Relaxed structures: La3AgO6

In La3AgO6, every La atom was replaced by Y or Lu. Each began in the structure of La3AgO6, and the atoms and the lattice relaxed within its symmetry.

La3AgO6 (P2/m), relaxed in rMS-RPBEl (VASP):
{"group": "P2/m", "cell": {"a": 3.978, "b": 5.777, "c": 7.06, "beta": 103.42}, "sites": [["Ag", "1a", 0, 0, 0], ["La", "1c", 0, 0, 0.5], ["La", "2n", 0.3882, 0.5, 0.2299], ["O", "2l", 0.5, 0.2549, 0.5], ["O", "4o", 0.1304, 0.2483, 0.8296]]}

Y3AgO6 (P2/m), unstable to distortion according to a learned potential, relaxed in PBEsol (our DFT code):
{"group": "P2/m", "cell": {"a": 3.64, "b": 5.483, "c": 6.755, "beta": 103.43}, "sites": [["Ag", "1a", 0, 0, 0], ["O", "2l", 0.5, 0.2528, 0.5], ["O", "4o", 0.1389, 0.2534, 0.8228], ["Y", "1c", 0, 0, 0.5], ["Y", "2n", 0.387, 0.5, 0.2386]]}

Y3AgO6 (P2/m), unstable to distortion according to a learned potential, relaxed in rMS-RPBEl (VASP):
{"group": "P2/m", "cell": {"a": 3.664, "b": 5.551, "c": 6.948, "beta": 102.28}, "sites": [["Ag", "1a", 0, 0, 0], ["O", "2l", 0.5, 0.254, 0.5], ["O", "4o", 0.1281, 0.252, 0.8197], ["Y", "1c", 0, 0, 0.5], ["Y", "2n", 0.3936, 0.5, 0.2437]]}

Lu3AgO6 (P2/m), unstable to distortion according to a learned potential, relaxed in PBEsol (our DFT code):
{"group": "P2/m", "cell": {"a": 3.52, "b": 5.412, "c": 6.816, "beta": 102.18}, "sites": [["Ag", "1a", 0, 0, 0], ["Lu", "1c", 0, 0, 0.5], ["Lu", "2n", 0.3945, 0.5, 0.2467], ["O", "2l", 0.5, 0.2544, 0.5], ["O", "4o", 0.1305, 0.2529, 0.8154]]}

Lu3AgO6 (P2/m), unstable to distortion according to a learned potential, relaxed in rMS-RPBEl (VASP):
{"group": "P2/m", "cell": {"a": 3.55, "b": 5.478, "c": 7.009, "beta": 100.7}, "sites": [["Ag", "1a", 0, 0, 0], ["Lu", "1c", 0, 0, 0.5], ["Lu", "2n", 0.4117, 0.5, 0.2506], ["O", "2l", 0.5, 0.2558, 0.5], ["O", "4o", 0.112, 0.2514, 0.8118]]}

Y3AgO6 (P2/m), held on the lattice of La3AgO6, relaxed in r2SCAN (our DFT code):
{"group": "P2/m", "cell": {"a": 3.979, "b": 5.753, "c": 6.978, "beta": 104.16}, "sites": [["Ag", "1a", 0, 0, 0], ["O", "2l", 0.5, 0.2542, 0.5], ["O", "4o", 0.1117, 0.2526, 0.8167], ["Y", "1c", 0, 0, 0.5], ["Y", "2n", 0.3835, 0.5, 0.2461]]}

Y3AgO6 (P2/m), held on the lattice of La3AgO6, relaxed in PBEsol (our DFT code):
{"group": "P2/m", "cell": {"a": 3.946, "b": 5.706, "c": 6.911, "beta": 104.21}, "sites": [["Ag", "1a", 0, 0, 0], ["O", "2l", 0.5, 0.2536, 0.5], ["O", "4o", 0.1131, 0.2532, 0.8167], ["Y", "1c", 0, 0, 0.5], ["Y", "2n", 0.3848, 0.5, 0.2451]]}

Y3AgO6 (P2/m), held on the lattice of La3AgO6, relaxed in rMS-RPBEl (VASP):
{"group": "P2/m", "cell": {"a": 3.978, "b": 5.777, "c": 7.061, "beta": 103.42}, "sites": [["Ag", "1a", 0, 0, 0], ["O", "2l", 0.5, 0.2552, 0.5], ["O", "4o", 0.1048, 0.2512, 0.8138], ["Y", "1c", 0, 0, 0.5], ["Y", "2n", 0.3849, 0.5, 0.2497]]}
